Relaxed point defects in RuZnNi6 (I41/amd)

Each is one defect in a periodic cell, named by the atoms that it adds and removes. Nearby atoms may have rearranged, and its site needn't be the most stable one. Unless it was free, the lattice is the bulk crystal's, which may come from another functional.

One interstitial H atom (HNi48Ru8Zn8, net moment 15 μB), relaxed in r2SCAN with the lattice free:
65
Lattice="-2.4955 2.4972 7.1535 -9.9825 -0.0015 0.0003 -9.9841 -9.9907 0" pbc="T T T"
Ni -17.487 -9.981 0.006
Ni -7.504 -4.995 0.003
Zn -7.503 -2.495 0.056
Ni -18.744 -8.728 1.762
Ni -16.221 -8.735 1.767
Ni -13.762 -8.735 1.764
Ni -11.244 -8.73 1.758
Ni -16.222 -6.242 1.769
Ni -13.761 -6.238 1.766
Ni -11.239 -6.236 1.76
Ni -8.765 -6.237 1.763
Ni -8.77 -3.752 1.773
Ni -6.233 -3.75 1.779
Ni -13.758 -3.744 1.769
Ni -11.241 -3.747 1.762
Ni -11.245 -1.251 1.761
Ni -8.766 -1.243 1.771
Ni -6.231 -1.238 1.777
Ni -3.777 -1.243 1.766
Ni -17.488 -7.488 3.536
Ni -12.498 -7.487 3.535
Ru -10.005 -7.464 3.535
Ni -12.497 -2.493 3.536
Ru -10.004 -2.517 3.536
Ni -7.504 -2.493 3.535
Ni -10.003 0.006 3.514
Ru -14.99 -7.489 3.558
Ni -14.99 -4.993 3.578
Zn -12.494 -4.992 3.557
Ni -10.003 -4.992 3.576
Zn -7.508 -4.992 3.558
Ru -5.006 -2.492 3.558
Zn -7.502 0.007 3.552
Ni -5.006 0.007 3.575
Zn -2.516 0.007 3.551
H -10.001 0.005 5.132
Ni -18.738 -6.254 5.345
Ni -16.24 -6.255 5.343
Ni -13.742 -6.255 5.345
Ni -11.248 -6.253 5.347
Ni -16.241 -3.727 5.342
Ni -13.743 -3.727 5.344
Ni -11.248 -3.729 5.346
Ni -8.755 -3.728 5.343
Ni -13.745 -1.259 5.345
Ni -11.26 -1.271 5.349
Ni -8.741 -1.271 5.346
Ni -6.254 -1.258 5.342
Ni -8.741 1.281 5.348
Ni -6.255 1.268 5.344
Ni -3.762 1.269 5.346
Ni -11.261 1.281 5.351
Ru -17.489 -7.488 7.132
Ni -14.994 -7.486 7.149
Ru -12.496 -7.487 7.14
Ni -17.487 -4.991 7.112
Zn -14.993 -4.989 7.128
Ni -12.498 -4.99 7.114
Zn -10 -4.989 7.131
Ni -14.994 -2.495 7.147
Ru -12.495 -2.493 7.131
Ru -7.506 -2.493 7.132
Ni -12.501 0.004 7.122
Ni -7.499 0.004 7.12
Zn -5.01 0.004 7.13
